Relaxed structures from a DFT study of a vacancy of Li at the 180° domain wall on (11-20) in R3c LiTaO3

They can include metastable forms and reference structures, such as a clean host or a free molecule. Learned potentials proposed many of the starting structures, and made any amorphous part.

The defect with the wall at one place (Li43O132Ta44, charge -1), relaxed in r2SCAN+rVV10:
219
Lattice="9.1771 2.954 0 -9.1771 5.908 0 4.5895 1.4774 28.1555" pbc="T T T"
O -1.575 2.271 0.312
O 3.007 4.88 0.339
O -6.163 5.225 0.312
O -1.579 7.835 0.342
O 3.106 2.052 0.646
O -1.482 5.005 0.646
Ta 1.825 0.614 1.277
Ta -2.762 3.567 1.278
Li 0.21 3.588 1.306
Ta 4.113 3.587 1.269
Li 7.059 3.585 1.301
Li -4.381 6.543 1.309
Ta -0.472 6.539 1.268
Li 2.471 6.538 1.298
O 5.397 5.006 1.94
O 0.81 7.959 1.94
O 5.394 2.298 2.217
O 0.806 5.25 2.218
O 0.821 1.941 2.275
O -3.767 4.894 2.276
O -1.47 3.402 2.84
O -6.058 6.356 2.838
O 3.116 3.767 2.933
O -1.472 6.721 2.932
O 7.704 3.52 3.187
O 3.115 6.474 3.187
Ta -0.496 2.067 3.837
Li 2.487 2.088 3.831
Ta 6.384 2.066 3.845
Ta -5.085 5.022 3.836
Li -2.102 5.043 3.831
Ta 1.796 5.021 3.846
Li 4.765 5.022 3.847
Li 0.176 7.977 3.847
O 0.822 3.514 4.501
O -3.767 6.468 4.5
O 0.828 0.805 4.755
O 5.429 3.411 4.841
O -3.762 3.759 4.755
O 0.84 6.365 4.841
O 3.134 4.888 5.398
O -1.454 7.842 5.398
O -1.467 2.282 5.483
O -6.056 5.236 5.483
O 3.116 2.037 5.738
O -1.473 4.991 5.738
Ta 1.799 0.59 6.403
Ta -2.791 3.545 6.402
Ta 4.091 3.543 6.393
Li 7.059 3.546 6.391
Li 0.192 3.565 6.407
Li -4.397 6.519 6.408
Ta -0.499 6.497 6.393
Li 2.47 6.5 6.392
O 5.41 4.998 7.052
O 0.821 7.952 7.052
O 5.411 2.29 7.307
O 0.822 5.245 7.307
O 0.824 1.926 7.399
O -3.764 4.88 7.399
O -1.473 3.418 7.962
O 3.1 3.774 8.021
O -6.061 6.371 7.962
O -1.488 6.728 8.022
O 7.692 3.529 8.299
O 3.103 6.482 8.299
Li 2.504 2.11 8.931
Li -2.086 5.065 8.932
Li 4.769 5.063 8.94
Li 0.178 8.015 8.938
Ta -0.469 2.091 8.96
Ta 6.409 2.109 8.97
Ta -5.057 5.043 8.963
Ta 1.821 5.062 8.969
O 0.811 3.529 9.591
O -3.777 6.484 9.592
O 5.303 3.404 9.899
O 9.898 3.748 9.924
O 0.715 6.358 9.898
O 5.307 6.704 9.927
O 3.035 4.859 10.539
O -1.553 7.815 10.538
O 7.621 5.202 10.568
O 3.032 8.156 10.569
O 2.941 2.121 10.875
O -1.649 5.077 10.875
Ta -2.648 3.547 11.527
Li 1.255 3.537 11.546
Ta 4.225 3.549 11.529
Li 8.161 3.543 11.547
Ta -7.242 6.503 11.522
Li -3.332 6.489 11.548
Ta -0.362 6.503 11.528
Li 3.577 6.496 11.544
O 5.239 5.076 12.168
O 0.649 8.031 12.168
O 0.649 1.876 12.439
O -3.938 4.827 12.447
O 5.234 2.228 12.495
O 0.648 5.183 12.493
O 2.929 3.722 13.065
O -1.66 6.679 13.065
O -1.655 3.363 13.165
O -6.243 6.311 13.165
O 7.525 3.609 13.425
O 2.938 6.562 13.422
Li 3.541 2.078 14.097
Ta 6.548 2.108 14.086
Li -1.022 5.036 14.083
Li 5.878 5.049 14.091
Ta 8.864 5.041 14.099
Ta 1.963 5.06 14.088
Li 1.288 8.012 14.094
Ta 4.263 8 14.095
O 0.645 3.613 14.727
O -3.948 6.563 14.727
O 5.216 3.358 14.98
O 0.629 6.31 14.967
O 9.84 3.735 15.061
O 5.226 6.67 15.079
O 7.527 5.182 15.643
O 2.941 4.84 15.707
O -1.667 7.782 15.713
O 2.943 8.138 15.652
O 2.927 2.126 15.993
O -1.651 5.079 15.976
Li 1.313 3.54 16.646
Li 8.192 3.549 16.641
Li -3.29 6.505 16.636
Ta -0.308 6.517 16.647
Li 3.629 6.501 16.623
Ta 4.26 3.544 16.654
Ta 6.575 6.519 16.651
Ta 1.986 9.444 16.695
O 0.624 8.056 17.191
O 5.237 5.074 17.271
O 5.251 2.236 17.628
O 9.828 4.826 17.554
O 0.666 5.192 17.614
O 5.253 7.788 17.558
O 2.938 3.717 18.195
O -1.638 6.656 18.196
O 7.53 6.313 18.288
O 3.01 9.31 18.28
O 7.526 3.605 18.547
O 3.012 6.533 18.518
Li 3.604 2.108 19.206
Li -0.978 5.02 19.215
Li 5.887 5.032 19.187
Ta 8.882 5.026 19.205
Ta 1.987 5.093 19.188
Ta -2.589 7.982 19.197
Ta 4.256 7.994 19.196
O 0.659 3.594 19.822
O -3.917 6.553 19.841
O 5.236 3.351 20.109
O 0.628 6.227 20.134
O 5.247 6.666 20.197
O 9.804 3.763 20.266
O 2.948 4.835 20.832
O 7.525 5.186 20.766
O -1.641 7.793 20.849
O 3.017 8.127 20.809
O 2.946 2.118 21.109
O -1.662 5.084 21.119
Li 1.299 3.547 21.735
Ta 4.271 3.557 21.747
Li 8.202 3.565 21.749
Ta -0.306 6.518 21.741
Ta 6.564 6.509 21.742
Ta 1.985 9.428 21.703
Li -3.288 6.502 21.751
Li 3.617 6.492 21.765
O 5.226 5.08 22.41
O 0.657 8.027 22.412
O 5.229 2.229 22.749
O 9.845 4.837 22.706
O 5.236 7.786 22.689
O 0.631 5.179 22.763
O 2.932 3.715 23.313
O -1.658 6.666 23.32
O 7.519 6.309 23.413
O 2.923 9.265 23.412
O 7.533 3.607 23.663
O 2.942 6.557 23.667
Li 3.561 2.089 24.301
Li -1.012 5.047 24.305
Ta 1.966 5.046 24.3
Li 5.862 5.043 24.314
Ta 8.859 5.059 24.3
Ta -2.614 8 24.299
Li 1.278 8.002 24.312
Ta 4.25 8.025 24.303
O 0.643 3.609 24.981
O -3.947 6.566 24.971
O 5.232 3.36 25.227
O 0.647 6.318 25.231
O 9.808 3.721 25.338
O 5.22 6.683 25.33
O 2.946 4.825 25.946
O 7.524 5.183 25.896
O -1.641 7.782 25.947
O 2.938 8.138 25.897
O 12.122 5.075 26.227
O 7.535 8.032 26.226
Li 8.139 3.54 26.842
Li -3.309 6.495 26.849
Li 3.556 6.49 26.843
Li 1.282 3.542 26.852
Ta 4.233 3.548 26.868
Ta -0.355 6.502 26.873
Ta 6.521 6.502 26.859
Ta 1.931 9.457 26.87
O 5.233 5.076 27.517
O 0.647 8.029 27.524
O 5.329 2.248 27.823
O 0.74 5.202 27.825
O 9.92 4.861 27.858
O 5.33 7.815 27.857

The defect with the wall at one place (Li43O132Ta44, charge -1), relaxed in r2SCAN+rVV10:
219
Lattice="9.1771 2.954 0 -9.1771 5.908 0 4.5895 1.4774 28.1555" pbc="T T T"
O -1.549 2.259 0.301
O 3.043 4.869 0.329
O -6.138 5.211 0.3
O -1.545 7.823 0.331
O 3.136 2.04 0.637
O -1.455 4.996 0.637
Ta 1.849 0.613 1.291
Ta -2.739 3.567 1.291
Li 0.233 3.58 1.308
Ta 4.135 3.568 1.29
Li 7.087 3.574 1.306
Li -4.357 6.536 1.31
Ta -0.448 6.521 1.284
Li 2.503 6.527 1.309
O 5.424 4.996 1.93
O 0.837 7.948 1.93
O 5.425 2.291 2.208
O 0.838 5.241 2.2
O 0.839 1.934 2.256
O -3.748 4.889 2.258
O -1.443 3.396 2.827
O -6.031 6.346 2.827
O 3.141 3.754 2.926
O -1.447 6.715 2.927
O 7.726 3.509 3.184
O 3.138 6.463 3.188
Ta -0.477 2.057 3.848
Li 2.508 2.082 3.844
Ta -5.06 5.008 3.848
Ta 6.402 2.071 3.857
Li -2.054 5.04 3.859
Ta 1.8 5.031 3.862
Li 4.785 5.021 3.853
Li 0.196 7.967 3.856
O 0.841 3.504 4.489
O -3.742 6.463 4.489
O 0.857 0.807 4.729
O -3.73 3.76 4.742
O 5.438 3.402 4.84
O 0.823 6.336 4.822
O 3.137 4.889 5.403
O -1.456 7.841 5.413
O -1.454 2.278 5.469
O -6.022 5.244 5.475
O 3.136 2.039 5.738
O -1.441 4.991 5.755
Ta 1.795 0.599 6.408
Ta -2.772 3.572 6.416
Li 0.174 3.576 6.408
Ta 4.089 3.552 6.412
Li 7.036 3.57 6.385
Li -4.403 6.517 6.398
Li 2.471 6.523 6.404
Ta -0.5 6.534 6.457
O 5.427 4.997 7.034
O 0.862 7.923 6.952
O 5.411 2.283 7.319
O 0.836 5.246 7.314
O 0.823 1.924 7.377
O -3.763 4.881 7.391
O -1.451 3.4 7.956
O 3.133 3.759 8.048
O -6.053 6.369 7.957
O -1.524 6.669 8.041
O 7.652 3.538 8.277
O 3.136 6.467 8.308
Ta -0.501 2.022 8.949
Li 4.774 5.038 8.949
Li 2.466 2.095 8.974
Ta 6.406 2.077 8.957
Ta -5.102 5.043 8.958
Li -2.119 5.008 8.966
Ta 1.781 5.044 8.966
O 0.826 3.524 9.583
O -3.774 6.473 9.603
O 10.035 3.845 9.897
O 5.428 6.721 9.87
O 5.416 3.405 9.957
O 0.859 6.31 10.026
O 3.139 4.885 10.525
O 7.715 5.236 10.593
O -1.531 7.853 10.57
O 3.127 8.186 10.61
O 3.148 2.034 10.879
O -1.459 5 10.87
Li 0.187 3.569 11.496
Ta 4.099 3.562 11.503
Li 7.045 3.579 11.527
Ta 10.971 3.553 11.503
Li -4.402 6.524 11.512
Li 2.463 6.505 11.51
Ta 6.393 6.514 11.508
Ta -0.497 6.551 11.462
O 5.438 4.992 12.17
O 0.829 7.952 12.173
O 5.428 2.287 12.45
O 0.857 1.938 12.525
O -3.742 4.888 12.51
O 0.819 5.235 12.467
O -1.445 3.402 13.072
O -6.031 6.36 13.081
O 3.144 3.762 13.172
O -1.437 6.715 13.172
O 7.723 3.515 13.427
O 3.131 6.465 13.423
Li 2.497 2.07 14.065
Li -2.075 5.027 14.061
Ta 1.805 5.012 14.061
Li 4.802 5.03 14.075
Ta 8.698 5.025 14.06
Ta -2.762 7.953 14.063
Li 0.21 7.978 14.072
Ta 4.101 7.979 14.06
O 0.844 3.509 14.742
O -3.744 6.461 14.732
O 10.018 3.755 14.992
O 5.432 6.712 14.987
O 5.444 3.389 15.09
O 0.856 6.352 15.098
O 3.141 4.889 15.655
O 7.718 5.247 15.707
O -1.451 7.843 15.657
O 3.128 8.197 15.708
O 3.13 2.04 15.986
O -1.458 4.998 15.986
Li 0.205 3.576 16.613
Ta 4.144 3.568 16.617
Li 7.109 3.581 16.602
Ta 11.019 3.569 16.635
Li -4.381 6.531 16.61
Ta -0.444 6.522 16.63
Li 2.526 6.531 16.602
Ta 6.431 6.523 16.63
O 5.431 4.996 17.278
O 0.839 7.952 17.284
O 5.334 2.257 17.617
O 9.925 4.87 17.586
O 0.744 5.212 17.618
O 5.336 7.824 17.584
O 7.651 6.324 18.227
O 3.062 9.277 18.228
O 3.068 3.715 18.254
O -1.523 6.667 18.258
O 7.557 3.589 18.562
O 2.969 6.543 18.562
Li 3.604 2.057 19.213
Li -0.984 5.009 19.217
Ta 1.964 5.006 19.185
Li 5.865 5.006 19.222
Ta 8.837 5.027 19.195
Ta -2.63 7.963 19.185
Li 1.278 7.959 19.226
Ta 4.25 7.98 19.194
O 0.678 3.589 19.855
O -3.912 6.543 19.856
O 5.269 3.344 20.134
O 0.681 6.296 20.134
O 9.843 3.7 20.192
O 5.254 6.653 20.192
O 2.96 4.827 20.848
O 7.545 5.193 20.756
O -1.63 7.781 20.848
O 2.956 8.146 20.755
O 2.961 2.12 21.102
O -1.628 5.074 21.103
Li 8.177 3.552 21.747
Li 3.588 6.507 21.748
Li 1.309 3.573 21.763
Ta 4.28 3.574 21.763
Li -3.278 6.526 21.763
Ta -0.308 6.529 21.761
Ta 6.572 6.528 21.754
Ta 1.984 9.481 21.752
O 5.254 5.08 22.417
O 0.666 8.034 22.417
O 9.837 4.835 22.671
O 5.248 7.789 22.671
O 5.236 2.229 22.757
O 0.647 5.184 22.758
O 2.941 3.706 23.315
O -1.647 6.66 23.315
O 7.543 6.312 23.4
O 2.954 9.266 23.399
O 7.549 3.603 23.654
O 2.959 6.557 23.654
Li 3.605 2.094 24.308
Li -0.983 5.048 24.308
Li 5.884 5.029 24.324
Ta 8.867 5.049 24.319
Ta 1.985 5.051 24.31
Ta -2.602 8.005 24.309
Li 1.296 7.983 24.325
Ta 4.277 8.003 24.321
O 0.666 3.597 24.968
O -3.922 6.551 24.968
O 5.254 3.35 25.224
O 0.665 6.304 25.224
O 9.84 3.715 25.316
O 5.252 6.669 25.315
O 2.975 4.82 25.938
O 7.549 5.176 25.879
O -1.613 7.774 25.939
O 2.96 8.131 25.879
O 12.15 5.066 26.216
O 7.561 8.02 26.215
Li 8.162 3.53 26.849
Li 3.571 6.484 26.848
Li 1.307 3.532 26.857
Ta 4.255 3.531 26.886
Li -3.28 6.487 26.855
Ta -0.333 6.485 26.886
Ta 6.546 6.503 26.878
Ta 1.956 9.459 26.881
O 5.264 5.066 27.508
O 0.676 8.019 27.509
O 5.361 2.237 27.816
O 9.947 4.845 27.844
O 0.772 5.191 27.816
O 5.356 7.801 27.841

The defect with the wall at one place (Li43O132Ta44, charge -1), relaxed in r2SCAN+rVV10:
219
Lattice="9.1771 2.954 0 -9.1771 5.908 0 4.5895 1.4774 28.1555" pbc="T T T"
O -1.572 2.263 0.303
O 3.018 4.873 0.333
O -6.16 5.216 0.303
O -1.571 7.827 0.333
O 3.115 2.044 0.64
O -1.474 4.998 0.64
Ta 1.834 0.612 1.287
Ta -2.757 3.567 1.285
Li 0.218 3.585 1.311
Ta 4.121 3.575 1.277
Li 7.068 3.577 1.302
Li -4.371 6.538 1.312
Ta -0.468 6.529 1.277
Li 2.48 6.531 1.305
O 5.403 5.001 1.933
O 0.814 7.954 1.933
O 5.405 2.294 2.211
O 0.817 5.248 2.211
O 0.827 1.937 2.268
O -3.761 4.891 2.269
O -1.462 3.394 2.831
O -6.049 6.346 2.832
O 3.119 3.758 2.926
O -1.469 6.712 2.926
O 7.713 3.513 3.18
O 3.126 6.466 3.183
Ta -0.491 2.058 3.843
Li 2.494 2.079 3.835
Ta -5.076 5.009 3.847
Li -2.097 5.032 3.839
Ta 6.39 2.067 3.853
Ta 1.801 5.02 3.853
Li 4.773 5.023 3.853
Li 0.183 7.975 3.851
O 0.824 3.511 4.495
O -3.763 6.466 4.495
O 0.836 0.803 4.746
O 5.432 3.409 4.833
O -3.751 3.76 4.753
O 0.844 6.363 4.832
O 3.139 4.881 5.393
O -1.448 7.837 5.391
O -1.467 2.273 5.476
O -6.053 5.23 5.479
O 3.124 2.03 5.731
O -1.465 4.986 5.734
Ta 1.8 0.595 6.409
Ta -2.781 3.543 6.419
Ta 4.094 3.534 6.4
Li 7.067 3.539 6.399
Li 0.192 3.565 6.412
Li -4.392 6.516 6.41
Ta -0.495 6.49 6.401
Li 2.476 6.496 6.396
O 5.41 4.993 7.049
O 0.824 7.95 7.045
O 5.418 2.287 7.299
O 0.833 5.244 7.296
O 0.822 1.928 7.383
O -3.763 4.876 7.396
O -1.468 3.41 7.956
O 3.1 3.76 8.018
O -6.061 6.365 7.959
O -1.488 6.721 8.016
O 7.7 3.52 8.303
O 3.111 6.477 8.296
Li -2.075 5.058 8.939
Li 4.775 5.059 8.949
Li 0.201 8.024 8.942
Ta -0.452 2.078 8.978
Li 2.497 2.088 8.965
Ta 6.41 2.114 8.975
Ta -5.054 5.043 8.97
Ta 1.828 5.061 8.969
O 0.813 3.533 9.589
O -3.775 6.479 9.585
O 5.302 3.396 9.897
O 9.931 3.772 9.906
O 0.711 6.346 9.881
O 5.313 6.702 9.929
O 3.043 4.856 10.532
O -1.568 7.798 10.542
O 7.632 5.194 10.573
O 3.046 8.154 10.576
O 2.943 2.119 10.888
O -1.637 5.066 10.873
Ta -2.644 3.542 11.534
Ta 4.211 3.53 11.535
Li -3.328 6.485 11.54
Ta -0.351 6.498 11.524
Li 3.616 6.481 11.527
Li 1.271 3.519 11.55
Li 8.166 3.524 11.552
Ta 1.942 9.422 11.577
O 0.641 8.04 12.073
O 5.249 5.069 12.153
O 0.665 1.862 12.452
O 5.259 2.235 12.507
O -3.91 4.825 12.456
O 0.672 5.186 12.492
O 2.942 3.727 13.074
O -1.635 6.663 13.075
O -1.647 3.351 13.175
O -6.167 6.352 13.159
O 7.535 3.601 13.432
O 3.014 6.533 13.4
Li 3.591 2.103 14.086
Li -1.001 5.016 14.095
Li 5.88 5.048 14.07
Ta 8.872 5.039 14.096
Ta 1.973 5.11 14.073
Ta -2.601 7.994 14.079
Ta 4.245 8.006 14.085
O 0.661 3.599 14.707
O -3.919 6.558 14.727
O 5.237 3.357 14.99
O 0.627 6.237 15.016
O 5.242 6.673 15.085
O 9.797 3.769 15.156
O 2.943 4.832 15.713
O 7.52 5.184 15.651
O -1.648 7.79 15.732
O 3.011 8.125 15.693
O 2.948 2.118 15.992
O -1.659 5.085 16.002
Li 1.297 3.556 16.618
Ta 4.269 3.559 16.63
Li 8.197 3.563 16.629
Li -3.292 6.51 16.632
Ta -0.311 6.521 16.627
Li 3.617 6.491 16.647
Ta 6.561 6.512 16.626
Ta 1.981 9.432 16.587
O 5.219 5.085 17.292
O 0.649 8.032 17.296
O 5.228 2.237 17.635
O 9.848 4.846 17.588
O 0.63 5.187 17.649
O 5.237 7.793 17.57
O 2.932 3.715 18.199
O -1.658 6.665 18.209
O 7.515 6.306 18.293
O 2.919 9.261 18.292
O 7.528 3.607 18.548
O 2.937 6.557 18.552
Li 3.564 2.078 19.182
Li -1.009 5.035 19.187
Ta 1.972 5.039 19.188
Ta 8.867 5.05 19.184
Li 5.878 5.054 19.194
Ta -2.609 7.994 19.189
Li 1.292 8.013 19.191
Ta 4.258 8.016 19.186
O 0.632 3.616 19.865
O -3.958 6.573 19.854
O 5.226 3.372 20.111
O 0.64 6.328 20.116
O 9.801 3.716 20.214
O 5.213 6.679 20.207
O 2.927 4.839 20.843
O 7.511 5.191 20.771
O -1.66 7.797 20.844
O 2.925 8.145 20.773
O 2.928 2.131 21.105
O -1.66 5.089 21.105
Ta 4.266 3.571 21.747
Li 8.174 3.569 21.745
Li 3.589 6.519 21.744
Ta 6.558 6.518 21.741
Li 1.291 3.567 21.758
Li -3.298 6.52 21.755
Ta -0.321 6.524 21.751
Ta 1.969 9.472 21.751
O 5.218 5.089 22.413
O 0.632 8.041 22.419
O 5.217 2.237 22.748
O 9.813 4.844 22.68
O 0.628 5.19 22.75
O 5.224 7.8 22.68
O 2.92 3.717 23.311
O -1.669 6.671 23.311
O 7.513 6.321 23.408
O 2.925 9.276 23.411
O 7.522 3.612 23.659
O 2.934 6.566 23.659
Li 3.579 2.103 24.307
Li 5.856 5.038 24.314
Li -1.012 5.055 24.306
Ta 1.969 5.053 24.306
Ta 8.843 5.061 24.311
Ta -2.621 8.007 24.305
Li 1.269 7.991 24.319
Ta 4.258 8.013 24.311
O 0.641 3.609 24.969
O -3.947 6.563 24.97
O 5.228 3.358 25.223
O 0.64 6.312 25.223
O 9.813 3.725 25.323
O 5.225 6.678 25.323
O 2.951 4.826 25.94
O 7.525 5.181 25.887
O -1.638 7.78 25.939
O 2.936 8.135 25.887
O 12.126 5.074 26.22
O 7.537 8.027 26.219
Li 8.143 3.535 26.844
Li 3.554 6.489 26.844
Li 1.286 3.538 26.851
Ta 4.237 3.538 26.881
Li -3.303 6.493 26.852
Ta -0.353 6.494 26.879
Ta 6.524 6.505 26.872
Ta 1.935 9.459 26.871
O 5.239 5.072 27.512
O 0.65 8.026 27.512
O 5.338 2.245 27.82
O 9.924 4.854 27.848
O 0.749 5.199 27.819
O 5.335 7.808 27.847

The defect with the wall at one place (Li43O132Ta44, charge -1), relaxed in r2SCAN+rVV10:
219
Lattice="9.1771 2.954 0 -9.1771 5.908 0 4.5895 1.4774 28.1555" pbc="T T T"
O -1.568 2.262 0.303
O 3.018 4.873 0.335
O -6.157 5.216 0.303
O -1.571 7.827 0.335
O 3.119 2.045 0.641
O -1.47 4.999 0.641
Ta 1.836 0.612 1.286
Ta -2.754 3.567 1.285
Li 0.217 3.584 1.311
Ta 4.122 3.578 1.276
Li 7.07 3.579 1.304
Li -4.372 6.538 1.312
Ta -0.467 6.532 1.275
Li 2.483 6.533 1.305
O 5.408 4.999 1.934
O 0.82 7.952 1.933
O 5.407 2.293 2.215
O 0.819 5.247 2.214
O 0.833 1.936 2.265
O -3.755 4.891 2.265
O -1.455 3.39 2.829
O -6.043 6.344 2.829
O 3.128 3.758 2.931
O -1.461 6.712 2.931
O 7.718 3.507 3.183
O 3.13 6.461 3.185
Ta -0.485 2.054 3.844
Li 2.504 2.077 3.838
Ta 6.392 2.064 3.85
Ta -5.073 5.008 3.846
Li -2.086 5.03 3.84
Li 4.783 5.018 3.85
Li 0.195 7.971 3.85
Ta 1.802 5.018 3.85
O 0.833 3.506 4.494
O -3.755 6.461 4.495
O 0.847 0.797 4.742
O -3.741 3.752 4.745
O 5.439 3.401 4.842
O 0.85 6.356 4.841
O 3.142 4.879 5.404
O -1.447 7.833 5.404
O -1.458 2.269 5.471
O -6.046 5.225 5.471
O 3.14 2.029 5.736
O -1.449 4.984 5.737
Ta 1.803 0.6 6.411
Ta 4.096 3.544 6.403
Li 7.069 3.546 6.402
Ta -2.781 3.55 6.413
Li 0.181 3.552 6.411
Li -4.404 6.509 6.41
Ta -0.494 6.499 6.406
Li 2.476 6.503 6.396
O 0.84 7.941 7.049
O 5.428 4.987 7.051
O 5.433 2.281 7.311
O 0.846 5.23 7.303
O 0.843 1.929 7.375
O -3.743 4.885 7.377
O -1.441 3.393 7.941
O -6.03 6.349 7.939
O 3.132 3.74 8.042
O -1.457 6.7 8.043
O 7.726 3.498 8.3
O 3.133 6.456 8.291
Li 2.485 2.047 8.976
Ta -0.485 2.05 8.973
Ta 6.387 2.073 8.972
Ta -5.074 5.007 8.96
Li -2.091 5.01 8.965
Ta 1.803 5.019 8.959
Li 4.795 5.039 8.976
Li 0.209 8.001 8.97
O 0.828 3.514 9.6
O -3.76 6.467 9.601
O 10.031 3.782 9.856
O 0.813 6.337 9.931
O 5.431 6.722 9.855
O 5.418 3.398 9.956
O 3.119 4.894 10.519
O -1.477 7.84 10.529
O 7.7 5.241 10.58
O 3.119 8.198 10.574
O 3.123 2.045 10.856
O -1.464 4.99 10.858
Li 0.187 3.583 11.493
Ta 4.099 3.565 11.533
Li 7.054 3.59 11.503
Li -4.412 6.545 11.505
Ta -0.46 6.525 11.525
Li 2.489 6.543 11.493
Ta 6.415 6.548 11.543
Ta 11.004 3.556 11.559
O 5.415 5 12.137
O 0.84 7.929 12.058
O 0.722 1.908 12.457
O 5.334 2.28 12.485
O -3.856 4.879 12.463
O 0.747 5.223 12.471
O -1.551 3.375 13.103
O 3.037 3.716 13.135
O -6.083 6.359 13.076
O -1.539 6.658 13.136
O 7.536 3.592 13.446
O 3.021 6.509 13.405
Li 3.589 2.075 14.107
Li -1.007 4.992 14.12
Li 5.853 5.012 14.094
Ta 8.833 5.007 14.082
Ta 1.929 5.068 14.072
Ta -2.641 7.954 14.069
Ta 4.186 7.976 14.077
O 0.663 3.589 14.699
O -3.924 6.55 14.716
O 5.254 3.345 15.014
O 0.649 6.232 15.038
O 9.807 3.767 15.144
O 5.251 6.671 15.067
O 7.52 5.2 15.632
O 2.941 4.824 15.726
O -1.653 7.785 15.741
O 3.007 8.138 15.679
O 2.951 2.116 15.994
O -1.654 5.085 16.003
Li 1.285 3.57 16.616
Ta 4.261 3.571 16.632
Li 8.167 3.559 16.623
Li -3.305 6.524 16.625
Ta -0.322 6.539 16.628
Li 3.592 6.485 16.647
Ta 6.55 6.525 16.623
Ta 1.968 9.448 16.595
O 5.22 5.092 17.292
O 0.649 8.041 17.302
O 5.22 2.241 17.648
O 9.845 4.851 17.582
O 5.233 7.799 17.562
O 0.622 5.195 17.66
O 2.929 3.712 18.21
O -1.659 6.664 18.218
O 7.514 6.304 18.284
O 2.919 9.261 18.29
O 7.527 3.607 18.547
O 2.936 6.558 18.552
Li 3.569 2.078 19.18
Li -1.007 5.034 19.181
Ta 1.965 5.04 19.185
Li 5.877 5.055 19.192
Ta 8.862 5.051 19.184
Ta -2.615 7.994 19.187
Li 1.291 8.013 19.193
Ta 4.256 8.015 19.187
O 0.627 3.616 19.865
O -3.96 6.571 19.857
O 5.228 3.376 20.116
O 0.642 6.333 20.121
O 9.801 3.719 20.211
O 5.214 6.68 20.204
O 2.921 4.839 20.845
O 7.51 5.193 20.768
O -1.666 7.797 20.848
O 2.924 8.146 20.771
O 2.928 2.131 21.105
O -1.659 5.088 21.105
Ta 4.263 3.575 21.746
Li 8.168 3.567 21.744
Li 3.582 6.517 21.744
Ta 6.557 6.52 21.741
Li 1.29 3.574 21.757
Li -3.299 6.527 21.755
Ta -0.324 6.528 21.751
Ta 1.968 9.475 21.75
O 5.217 5.093 22.414
O 0.631 8.045 22.419
O 9.814 4.847 22.68
O 5.225 7.802 22.679
O 5.215 2.241 22.752
O 0.626 5.194 22.753
O 2.918 3.717 23.313
O -1.671 6.671 23.314
O 7.513 6.321 23.407
O 2.925 9.276 23.411
O 7.523 3.613 23.66
O 2.935 6.567 23.66
Li 3.58 2.104 24.305
Li 5.854 5.04 24.312
Li -1.011 5.056 24.305
Ta 1.968 5.053 24.305
Ta 8.844 5.063 24.31
Ta -2.622 8.008 24.304
Li 1.267 7.992 24.317
Ta 4.258 8.014 24.31
O 0.64 3.61 24.97
O -3.948 6.564 24.97
O 5.23 3.361 25.224
O 0.642 6.314 25.224
O 9.815 3.727 25.323
O 5.227 6.68 25.323
O 2.952 4.826 25.941
O 7.527 5.182 25.888
O -1.637 7.78 25.94
O 2.938 8.136 25.889
O 12.128 5.073 26.221
O 7.539 8.027 26.22
Li 8.142 3.534 26.844
Li 3.553 6.488 26.844
Li 1.289 3.539 26.851
Ta 4.238 3.539 26.881
Li -3.299 6.494 26.851
Ta -0.351 6.494 26.879
Ta 6.525 6.505 26.871
Ta 1.936 9.459 26.869
O 5.241 5.073 27.513
O 0.651 8.028 27.513
O 5.341 2.245 27.819
O 0.752 5.199 27.819
O 5.338 7.809 27.85
O 9.927 4.856 27.851
